Relaxed structures from a DFT study of a Si dangling bond (backed by three O) near the interface of SiO2 on Si(001) (model 2)

They can include metastable forms and reference structures, such as a clean host or a free molecule. Learned potentials proposed many of the starting structures, and made any amorphous part.

A periodic cell (H5O84Si167, charge -1), relaxed in r2SCAN:
256
Lattice="12.1738 0 0 0 12.1738 0 0.0833 -0.0539 29.9199" pbc="T T T"
H 12.125 8.185 0.056
Si 9.066 6.946 0.193
Si 7.025 10.744 0.534
Si 4.107 5.246 0.66
O 7.851 7.928 0.658
Si 0.933 0.406 0.814
O 8.608 5.571 0.919
H 3.534 1.23 1.111
Si 10.059 3.004 1.089
O 3.866 6.797 1.055
Si 11.161 7.754 1.083
O 2.044 11.421 1.142
Si 4.92 1.759 1.21
Si 0.022 4.095 1.218
Si 10.906 11.639 1.252
Si 7.316 8.84 1.933
O 2.986 9.098 1.884
Si 6.148 0.05 2.209
Si 8.734 4.59 2.226
Si 1.132 2.332 2.296
Si 4.737 3.756 2.363
Si 3.54 7.647 2.412
Si 9.92 1.145 2.479
Si 12.052 6.068 2.459
Si 10.991 9.652 2.461
Si 2.512 10.562 2.453
Si 6.737 4.273 3.53
Si 5.588 7.999 3.503
Si 7.928 0.659 3.634
Si 9.03 9.185 3.617
Si 4.353 11.496 3.612
Si 2.957 3.003 3.676
Si 1.794 6.674 3.701
Si 10.271 5.458 3.817
Si 0.634 10.22 3.825
Si 11.646 1.81 3.873
Si 6.128 6.125 4.895
Si 3.677 1.162 4.974
Si 7.307 2.477 4.987
Si 2.391 4.836 5.048
Si 9.637 7.348 5.043
Si 4.938 9.713 5.014
Si 8.49 10.991 5.016
Si 0.047 12.104 5.128
Si 10.97 3.654 5.155
Si 1.221 8.428 5.166
Si 5.486 1.829 6.349
Si 4.289 5.478 6.308
Si 1.893 0.561 6.417
Si 9.11 3.033 6.425
Si 7.854 6.702 6.404
Si 11.5 7.885 6.432
Si 3.102 9.092 6.403
Si 6.703 10.358 6.404
Si 10.333 11.537 6.403
Si 0.616 4.269 6.484
Si 6.095 0.011 7.739
Si 4.881 3.658 7.717
Si 3.679 7.27 7.746
Si 9.737 1.192 7.762
Si 1.249 2.397 7.771
Si 8.499 4.872 7.765
Si 12.141 6.087 7.817
Si 7.278 8.529 7.769
Si 10.936 9.726 7.781
Si 2.483 10.918 7.775
Si 7.92 0.583 9.113
Si 11.583 1.776 9.119
Si 3.066 3.036 9.117
Si 6.687 4.248 9.128
Si 1.831 6.713 9.123
Si 5.463 7.916 9.135
Si 9.107 9.119 9.127
Si 0.62 10.331 9.115
Si 4.291 11.571 9.123
Si 10.318 5.46 9.156
Si 3.667 1.203 10.496
Si 7.288 2.389 10.47
Si 10.942 3.597 10.466
Si 2.44 4.872 10.458
Si 6.098 6.099 10.479
Si 9.725 7.316 10.493
Si 1.224 8.534 10.508
Si 4.87 9.756 10.495
Si 8.526 10.945 10.494
Si 12.194 12.132 10.513
Si 9.117 2.958 11.819
Si 0.6 4.247 11.79
Si 4.271 5.481 11.819
Si 6.696 10.368 11.848
Si 1.858 0.565 11.879
Si 5.484 1.79 11.872
Si 7.91 6.73 11.857
Si 11.543 7.939 11.857
Si 3.041 9.186 11.87
Si 10.362 11.503 11.875
Si 1.244 2.438 13.145
Si 8.498 4.823 13.097
Si 12.12 6.068 13.131
Si 3.687 7.335 13.143
Si 9.711 1.134 13.219
Si 4.901 3.657 13.179
Si 7.352 8.601 13.226
Si 10.976 9.721 13.329
Si 6.037 12.127 13.273
Si 2.43 10.944 13.355
Si 1.798 6.737 14.379
Si 11.598 1.79 14.461
Si 3.078 3.036 14.502
Si 6.74 4.261 14.533
Si 10.271 5.422 14.469
Si 5.514 7.965 14.515
Si 7.875 0.513 14.611
Si 9.132 9.173 14.716
Si 0.594 10.353 14.772
Si 4.267 11.5 14.756
Si 2.536 4.98 15.692
Si 10.962 3.595 15.785
Si 6.349 6.202 15.813
Si 7.404 2.441 15.859
Si 9.401 7.112 15.872
Si 12.131 0.14 16.036
Si 3.665 1.284 15.964
Si 1.155 8.35 15.97
Si 4.874 9.575 16.127
Si 8.488 10.986 16.181
O 7.867 6.645 16.426
Si 0.602 4.484 16.955
Si 4.218 6.035 17.025
Si 11.481 7.295 17.135
Si 5.567 1.984 17.201
Si 9.351 2.595 17.208
Si 10.096 0.269 17.294
Si 1.791 0.905 17.342
Si 3.214 8.228 17.28
O 12.123 5.861 17.602
Si 6.745 9.977 17.569
O 5.309 3.347 18.052
O 6.01 0.851 18.25
H 2.169 11.95 18.23
Si 1.452 2.992 18.512
O 11.324 8.111 18.52
O 9.156 3.382 18.646
Si 4.263 4.401 18.692
O 2.998 8.526 18.884
O 2.886 3.602 19.023
Si 6.085 11.637 19.079
O 9.884 10.185 19.204
O 8.835 7.852 19.427
Si 7.278 8.394 19.359
O 6.259 7.109 19.475
Si 10.438 11.688 19.494
Si 10.234 8.668 19.559
O 4.564 11.392 19.638
O 0.473 2.913 19.796
O 12.05 11.673 19.861
O 4.867 4.934 20.092
Si 8.88 3.155 20.25
O 7.164 11.684 20.245
O 7.895 1.932 20.465
Si 2.946 8.332 20.494
Si 5.388 6.361 20.64
H 7.039 9.187 20.585
O 9.658 0.12 20.741
O 2.328 0.024 20.786
O 1.451 7.901 20.935
O 10.316 2.925 20.97
O 8.234 4.484 20.96
O 4.081 7.27 20.982
O 10.981 8.656 20.982
Si 3.664 11.28 20.966
Si 11.886 2.738 21.207
O 3.245 9.741 21.2
Si 0.75 12.096 21.168
Si 8.075 0.467 21.339
Si 12.206 7.898 21.717
O 0.18 1.303 21.781
O 11.727 6.359 21.793
O 6.315 5.999 21.924
O 4.538 11.713 22.244
O 0.155 3.836 22.298
Si 7.342 4.778 22.284
O 0.676 10.966 22.302
O 6.567 3.428 22.753
Si 12.017 5.271 22.937
O 0.134 8.612 23.18
O 8.248 5.222 23.566
Si 12.231 10.191 23.555
O 1.151 5.786 23.719
Si 4.604 0.012 23.774
O 4.946 1.581 23.773
O 10.719 10.722 23.782
O 10.82 5.29 24.008
Si 6.117 2.631 24.085
O 3.144 11.915 24.436
Si 9.424 4.776 24.589
O 9.552 3.164 24.705
O 5.697 11.403 24.657
O 8.209 10.604 24.79
O 7.311 1.867 24.879
O 0.966 10.475 24.879
O 3.232 5.207 25.021
O 5.597 6.354 24.954
O 6.3 8.878 24.954
Si 9.723 11.088 24.999
O 5.486 3.737 25.086
O 9.665 0.524 25.233
Si 1.648 5.397 25.187
Si 6.723 10.388 25.345
Si 8.836 1.904 25.418
Si 4.744 5.088 25.491
Si 2.387 10.969 25.489
O 0.972 3.971 25.612
Si 6.04 7.599 25.881
O 3.311 9.696 25.884
O 9.2 5.445 26.058
O 1.279 6.612 26.201
O 10.316 10.184 26.213
O 2.906 2.428 26.573
O 7.377 7.239 26.717
O 0.449 1.547 26.819
Si 1.375 2.901 26.766
O 4.857 7.9 26.945
O 2.146 11.736 26.893
O 8.812 2.235 27.008
O 6.67 10.522 26.986
O 4.728 5.158 27.113
H 3.634 2.677 27.152
Si 8.279 6.015 27.256
Si 3.729 8.991 27.288
O 12.016 8.499 27.496
Si 1.089 7.428 27.586
Si 11.124 9.873 27.559
Si 0.901 0.222 27.671
O 7.307 4.807 27.759
O 2.424 8.29 27.937
O 12.001 11.205 27.868
O 5.426 2.915 28.075
O 1.137 3.687 28.146
Si 5.771 4.507 28.143
O 5.502 0.288 28.266
O 4.41 10.05 28.324
Si 5.828 10.86 28.351
O 9.284 0.149 28.492
Si 8.887 1.721 28.516
O 9.152 6.583 28.508
O 0.913 6.277 28.735
O 9.998 9.779 28.753
Si 5.869 1.672 29.029
O 1.272 0.742 29.167
O 7.462 1.823 29.273
Si 1.307 4.785 29.294
O 9.882 2.641 29.4
O 5.491 5.122 29.605
Si 9.39 11.087 29.573
O 2.878 4.72 29.751

A periodic cell (H5O84Si167, net moment 1 μB), relaxed in r2SCAN:
256
Lattice="12.1738 0 0 0 12.1738 0 0.0833 -0.0539 29.9199" pbc="T T T"
H 12.123 8.18 0.054
Si 9.068 6.951 0.206
Si 7.027 10.748 0.538
Si 4.107 5.248 0.667
O 7.851 7.935 0.66
Si 0.933 0.407 0.816
O 8.603 5.577 0.926
H 3.525 1.231 1.116
Si 10.059 3.009 1.084
O 3.861 6.799 1.057
Si 11.164 7.756 1.09
O 2.043 11.422 1.142
Si 4.911 1.76 1.218
Si 0.023 4.097 1.216
Si 10.908 11.643 1.256
Si 7.315 8.843 1.938
O 2.984 9.1 1.885
Si 6.146 0.053 2.211
Si 8.733 4.59 2.228
Si 1.132 2.335 2.296
Si 4.735 3.758 2.369
Si 3.538 7.65 2.414
Si 9.919 1.151 2.477
Si 12.053 6.067 2.462
Si 10.992 9.655 2.464
Si 2.511 10.564 2.454
Si 6.738 4.272 3.533
Si 5.586 7.999 3.505
Si 7.928 0.661 3.634
Si 9.03 9.187 3.619
Si 4.352 11.496 3.615
Si 2.955 3.004 3.679
Si 1.794 6.675 3.704
Si 10.272 5.457 3.819
Si 0.634 10.222 3.828
Si 11.645 1.812 3.873
Si 6.128 6.125 4.896
Si 3.676 1.163 4.976
Si 7.307 2.477 4.99
Si 9.637 7.348 5.044
Si 4.937 9.713 5.016
Si 8.49 10.993 5.016
Si 2.39 4.837 5.051
Si 0.046 12.106 5.128
Si 10.97 3.654 5.157
Si 1.22 8.429 5.168
Si 4.29 5.478 6.309
Si 1.892 0.562 6.418
Si 5.486 1.828 6.351
Si 9.11 3.033 6.426
Si 7.855 6.702 6.404
Si 11.499 7.886 6.433
Si 3.101 9.092 6.404
Si 6.703 10.358 6.405
Si 10.333 11.538 6.404
Si 0.615 4.269 6.486
Si 6.094 0.01 7.74
Si 4.881 3.658 7.718
Si 3.678 7.27 7.747
Si 9.737 1.192 7.763
Si 1.249 2.397 7.772
Si 8.499 4.872 7.766
Si 12.141 6.087 7.818
Si 7.278 8.529 7.769
Si 10.936 9.726 7.782
Si 2.482 10.918 7.775
Si 7.919 0.582 9.114
Si 11.583 1.776 9.12
Si 3.066 3.036 9.117
Si 6.687 4.247 9.127
Si 1.832 6.712 9.123
Si 5.463 7.915 9.134
Si 9.107 9.118 9.127
Si 0.619 10.331 9.116
Si 4.291 11.57 9.123
Si 10.318 5.459 9.156
Si 3.667 1.202 10.495
Si 7.288 2.388 10.469
Si 10.943 3.597 10.467
Si 2.441 4.872 10.46
Si 6.098 6.097 10.479
Si 9.725 7.314 10.493
Si 1.224 8.533 10.508
Si 4.869 9.755 10.494
Si 8.525 10.944 10.494
Si 12.194 12.132 10.513
Si 9.116 2.958 11.818
Si 0.6 4.247 11.792
Si 4.272 5.48 11.82
Si 6.695 10.366 11.847
Si 1.858 0.564 11.878
Si 5.484 1.79 11.871
Si 7.91 6.727 11.855
Si 11.544 7.936 11.857
Si 3.042 9.184 11.869
Si 10.362 11.501 11.874
Si 1.248 2.438 13.144
Si 8.499 4.822 13.097
Si 12.121 6.067 13.134
Si 3.686 7.333 13.144
Si 9.711 1.133 13.215
Si 4.901 3.656 13.181
Si 7.35 8.597 13.224
Si 10.978 9.719 13.326
Si 6.034 12.125 13.268
Si 2.429 10.942 13.352
Si 1.8 6.734 14.383
Si 11.598 1.792 14.456
Si 3.08 3.036 14.506
Si 6.74 4.264 14.534
Si 10.27 5.424 14.469
Si 5.516 7.955 14.515
Si 7.87 0.515 14.604
Si 9.135 9.162 14.71
Si 0.597 10.344 14.77
Si 4.266 11.498 14.754
Si 2.539 4.978 15.697
Si 10.969 3.598 15.783
Si 6.35 6.199 15.821
Si 7.398 2.44 15.859
Si 9.4 7.109 15.876
Si 12.147 0.14 16.023
Si 3.665 1.279 15.967
Si 1.157 8.345 15.976
Si 4.858 9.566 16.119
Si 8.487 10.98 16.164
O 7.866 6.65 16.441
Si 0.606 4.483 16.958
Si 4.219 6.028 17.037
Si 11.484 7.288 17.134
Si 5.564 1.983 17.204
Si 9.35 2.6 17.192
Si 10.1 0.27 17.259
Si 1.792 0.905 17.349
Si 3.209 8.22 17.294
Si 6.746 9.951 17.548
O 12.12 5.854 17.611
O 5.306 3.326 18.088
H 2.159 11.949 18.239
O 6.028 0.846 18.262
Si 1.451 2.993 18.515
O 11.331 8.098 18.528
O 9.137 3.374 18.651
Si 4.259 4.395 18.706
O 3.001 8.532 18.899
O 2.88 3.599 19.044
Si 6.021 11.603 19.025
O 9.881 10.164 19.206
O 8.831 7.835 19.425
Si 7.277 8.38 19.351
Si 10.482 11.652 19.42
O 6.251 7.108 19.491
Si 10.235 8.641 19.561
O 4.529 11.373 19.625
O 0.461 2.907 19.798
O 12.055 11.663 19.869
O 4.867 4.928 20.107
Si 8.899 3.213 20.25
O 7.074 11.684 20.266
O 7.876 1.985 20.494
Si 2.939 8.331 20.507
H 7.053 9.19 20.571
O 9.65 0.092 20.676
Si 5.376 6.359 20.655
O 2.324 0.029 20.804
O 1.441 7.91 20.945
Si 8.11 0.476 21.048
O 10.303 2.888 20.975
O 8.24 4.506 20.975
O 4.071 7.267 20.997
O 10.967 8.647 20.992
Si 3.652 11.275 20.976
Si 11.888 2.736 21.212
O 3.244 9.739 21.223
Si 0.749 12.089 21.183
Si 12.197 7.894 21.729
O 0.153 1.29 21.784
O 11.725 6.353 21.798
O 6.311 6.004 21.939
O 4.554 11.733 22.227
O 0.134 3.832 22.304
Si 7.339 4.794 22.307
O 0.664 10.954 22.303
O 6.581 3.422 22.747
Si 12.019 5.272 22.95
O 0.117 8.608 23.191
O 8.252 5.224 23.582
Si 12.225 10.186 23.569
O 1.162 5.78 23.715
Si 4.594 0.016 23.771
O 4.959 1.582 23.761
O 10.715 10.733 23.788
O 10.822 5.295 24.018
Si 6.118 2.641 24.092
O 3.136 11.915 24.42
Si 9.43 4.786 24.612
O 5.704 11.4 24.624
O 9.554 3.172 24.724
O 7.34 1.839 24.808
O 8.204 10.647 24.759
O 0.965 10.477 24.881
O 3.248 5.206 25.011
O 5.616 6.353 24.958
O 6.324 8.881 24.95
Si 9.727 11.091 25.019
O 5.511 3.742 25.097
O 9.677 0.533 25.226
Si 1.664 5.397 25.187
Si 6.727 10.395 25.343
Si 8.839 1.908 25.431
Si 4.755 5.095 25.502
Si 2.388 10.972 25.492
O 0.983 3.973 25.606
Si 6.053 7.603 25.882
O 3.321 9.706 25.876
O 9.206 5.455 26.073
O 1.294 6.617 26.193
O 10.299 10.172 26.22
O 2.921 2.449 26.56
O 7.387 7.249 26.724
O 0.458 1.552 26.812
Si 1.385 2.906 26.765
O 4.862 7.908 26.932
O 2.152 11.746 26.888
O 8.762 2.224 27.013
O 6.675 10.542 26.975
O 4.734 5.162 27.119
H 3.632 2.649 27.179
Si 8.283 6.025 27.274
Si 3.735 8.998 27.283
O 12.02 8.499 27.488
Si 1.097 7.43 27.583
Si 11.126 9.869 27.564
Si 0.902 0.226 27.669
O 7.31 4.815 27.764
O 12.001 11.208 27.843
O 2.428 8.3 27.927
O 5.435 2.919 28.081
O 1.145 3.689 28.143
Si 5.775 4.511 28.155
O 5.505 0.296 28.262
O 4.419 10.057 28.314
Si 5.835 10.869 28.352
O 9.283 0.148 28.49
Si 8.875 1.717 28.528
O 9.159 6.591 28.519
O 0.923 6.278 28.727
O 10.005 9.782 28.758
Si 5.865 1.675 29.041
O 1.269 0.739 29.165
O 7.459 1.819 29.297
Si 1.312 4.787 29.295
O 9.879 2.646 29.392
O 5.494 5.127 29.614
Si 9.393 11.09 29.579
O 2.884 4.719 29.748

A periodic cell (H5O84Si167, charge +1), relaxed in r2SCAN:
256
Lattice="12.1738 0 0 0 12.1738 0 0.0833 -0.0539 29.9199" pbc="T T T"
H 12.115 8.184 0.051
Si 9.063 6.967 0.224
Si 7.01 10.76 0.508
Si 4.097 5.26 0.673
O 7.843 7.949 0.669
Si 0.927 0.411 0.811
O 8.597 5.591 0.94
H 3.52 1.242 1.119
Si 10.055 3.017 1.083
O 3.853 6.81 1.063
Si 11.163 7.764 1.095
O 2.037 11.428 1.144
Si 4.905 1.772 1.221
Si 0.021 4.105 1.206
Si 10.9 11.647 1.249
Si 7.303 8.862 1.936
O 2.978 9.105 1.893
Si 6.142 0.058 2.199
Si 8.73 4.594 2.232
Si 1.128 2.34 2.288
Si 4.73 3.767 2.374
Si 3.534 7.656 2.421
Si 9.918 1.155 2.475
Si 12.052 6.07 2.461
Si 10.99 9.664 2.464
Si 2.507 10.57 2.456
Si 6.736 4.272 3.535
Si 5.586 8.003 3.508
Si 7.927 0.658 3.628
Si 9.027 9.192 3.618
Si 4.354 11.497 3.61
Si 2.951 3.003 3.678
Si 1.792 6.674 3.707
Si 10.274 5.456 3.821
Si 0.632 10.224 3.83
Si 11.645 1.812 3.869
Si 6.133 6.125 4.897
Si 3.677 1.161 4.972
Si 7.308 2.472 4.986
Si 9.639 7.349 5.042
Si 4.938 9.715 5.016
Si 8.491 10.993 5.018
Si 2.39 4.835 5.051
Si 0.046 12.107 5.129
Si 10.973 3.652 5.157
Si 1.22 8.429 5.17
Si 5.489 1.819 6.346
Si 4.294 5.472 6.305
Si 1.896 0.556 6.416
Si 9.114 3.023 6.424
Si 7.864 6.693 6.407
Si 11.501 7.881 6.436
Si 3.105 9.088 6.403
Si 6.707 10.349 6.407
Si 10.335 11.534 6.407
Si 0.619 4.263 6.486
Si 6.099 0.001 7.739
Si 4.886 3.649 7.71
Si 3.687 7.263 7.743
Si 9.741 1.185 7.768
Si 1.254 2.389 7.77
Si 8.511 4.859 7.769
Si 12.149 6.08 7.82
Si 7.287 8.518 7.771
Si 10.941 9.72 7.787
Si 2.485 10.912 7.775
Si 7.923 0.568 9.117
Si 11.592 1.764 9.121
Si 3.074 3.025 9.11
Si 6.693 4.229 9.122
Si 1.844 6.704 9.121
Si 5.475 7.893 9.133
Si 9.115 9.102 9.134
Si 0.627 10.321 9.121
Si 4.298 11.556 9.12
Si 10.335 5.439 9.162
Si 3.675 1.192 10.487
Si 7.291 2.374 10.471
Si 10.97 3.578 10.48
Si 2.458 4.861 10.453
Si 6.105 6.068 10.48
Si 9.736 7.292 10.494
Si 1.236 8.521 10.51
Si 4.883 9.735 10.483
Si 8.533 10.931 10.499
Si 0.03 12.123 10.519
Si 9.125 2.943 11.812
Si 0.641 4.229 11.803
Si 4.284 5.445 11.83
Si 6.701 10.343 11.845
Si 1.877 0.551 11.877
Si 5.482 1.776 11.873
Si 7.92 6.691 11.851
Si 11.557 7.913 11.855
Si 3.069 9.156 11.863
Si 10.371 11.491 11.88
Si 8.516 4.793 13.108
Si 12.14 6.045 13.136
Si 3.693 7.298 13.143
Si 9.726 1.133 13.216
Si 1.314 2.426 13.165
Si 4.908 3.624 13.213
Si 7.349 8.558 13.206
Si 10.988 9.698 13.318
Si 2.462 10.92 13.332
Si 6.03 12.107 13.26
Si 11.631 1.819 14.426
Si 1.819 6.687 14.393
Si 10.286 5.408 14.474
Si 5.53 7.896 14.507
Si 7.859 0.506 14.588
Si 3.137 2.977 14.604
Si 6.753 4.237 14.55
Si 9.13 9.115 14.681
Si 0.642 10.3 14.724
Si 4.286 11.458 14.769
Si 2.546 4.944 15.746
Si 11.02 3.608 15.804
Si 6.367 6.162 15.841
Si 0.068 0.128 15.901
Si 7.451 2.427 15.884
Si 9.407 7.086 15.876
Si 1.172 8.313 15.966
Si 3.752 1.186 16.105
Si 4.84 9.498 16.094
Si 8.476 10.948 16.097
O 7.876 6.633 16.461
Si 10.19 0.198 17.032
Si 0.605 4.524 17.038
Si 4.247 5.953 17.074
Si 11.475 7.324 17.135
Si 9.418 2.574 17.189
Si 5.706 1.956 17.334
Si 3.209 8.155 17.295
Si 1.771 0.898 17.374
Si 6.719 9.89 17.522
O 12.11 5.905 17.679
O 5.335 3.196 18.309
H 1.984 11.906 18.264
O 11.268 8.262 18.448
O 6.465 0.829 18.519
Si 1.408 2.987 18.581
O 9.113 3.3 18.674
Si 4.256 4.338 18.788
O 2.994 8.514 18.887
O 2.862 3.553 19.104
Si 5.86 11.427 19.072
Si 10.325 11.68 19.183
O 9.702 10.199 19.346
O 8.82 7.811 19.411
Si 7.267 8.351 19.36
O 6.223 7.1 19.493
O 4.318 11.546 19.497
Si 10.19 8.68 19.561
O 9.147 0.457 19.815
O 0.394 2.854 19.848
Si 7.598 0.798 19.925
O 11.74 11.808 19.958
O 4.817 4.952 20.175
Si 8.834 3.295 20.283
O 6.782 11.68 20.434
O 7.573 2.254 20.536
Si 2.918 8.363 20.499
H 7.048 9.186 20.564
O 2.111 0.066 20.705
Si 5.348 6.391 20.689
Si 3.473 11.38 20.905
O 10.188 2.823 21.017
O 8.276 4.627 21.01
O 4.066 7.333 21.021
O 1.429 7.941 20.954
O 10.964 8.649 20.961
O 3.212 9.815 21.135
Si 0.566 12.125 21.203
Si 11.784 2.731 21.258
Si 12.18 7.91 21.732
O 11.708 6.371 21.799
O 12.205 1.305 21.892
O 6.306 6.074 21.959
O 4.373 11.892 22.124
O 12.202 3.856 22.307
O 0.594 10.93 22.256
Si 7.352 4.887 22.351
O 6.601 3.514 22.788
Si 11.995 5.303 22.966
O 0.079 8.616 23.196
O 8.271 5.324 23.609
Si 12.188 10.197 23.566
Si 4.549 0.07 23.697
O 4.979 1.619 23.711
O 1.175 5.771 23.687
O 10.686 10.761 23.778
Si 6.119 2.682 24.099
O 10.829 5.358 24.063
O 5.677 11.368 24.436
O 3.121 11.971 24.406
Si 9.432 4.842 24.644
O 9.531 3.224 24.72
O 8.178 10.705 24.732
O 7.338 1.862 24.798
O 0.958 10.515 24.844
O 6.336 8.887 24.913
O 3.248 5.247 25.015
O 5.635 6.353 24.961
Si 9.702 11.128 25.015
O 5.483 3.746 25.122
O 9.675 0.573 25.21
Si 1.659 5.409 25.176
Si 6.686 10.425 25.265
Si 8.836 1.946 25.429
Si 4.749 5.117 25.518
Si 2.379 11.01 25.47
O 0.987 3.979 25.587
O 3.316 9.743 25.836
Si 6.058 7.626 25.868
O 9.207 5.491 26.106
O 1.255 6.628 26.167
O 10.273 10.199 26.208
O 2.919 2.461 26.549
O 7.38 7.287 26.734
O 0.449 1.571 26.809
Si 1.384 2.919 26.757
O 4.849 7.94 26.892
O 6.588 10.617 26.889
O 2.137 11.765 26.871
O 8.759 2.251 27.011
O 4.722 5.195 27.133
H 3.627 2.659 27.172
Si 3.717 9.024 27.245
Si 8.27 6.061 27.295
O 11.997 8.514 27.466
Si 1.076 7.446 27.558
Si 11.106 9.886 27.55
Si 0.889 0.241 27.661
O 7.296 4.847 27.768
O 11.988 11.222 27.824
O 2.408 8.321 27.877
O 5.424 2.947 28.084
O 1.149 3.712 28.128
Si 5.764 4.538 28.165
O 5.466 0.328 28.256
O 4.391 10.079 28.287
Si 5.799 10.903 28.309
O 9.276 0.164 28.48
Si 8.866 1.732 28.524
O 9.15 6.619 28.537
O 0.922 6.298 28.711
O 9.989 9.796 28.745
Si 5.849 1.698 29.04
O 1.262 0.742 29.159
O 7.446 1.825 29.284
Si 1.309 4.807 29.284
O 9.867 2.656 29.393
O 5.49 5.144 29.628
Si 9.38 11.104 29.569
O 2.877 4.736 29.749
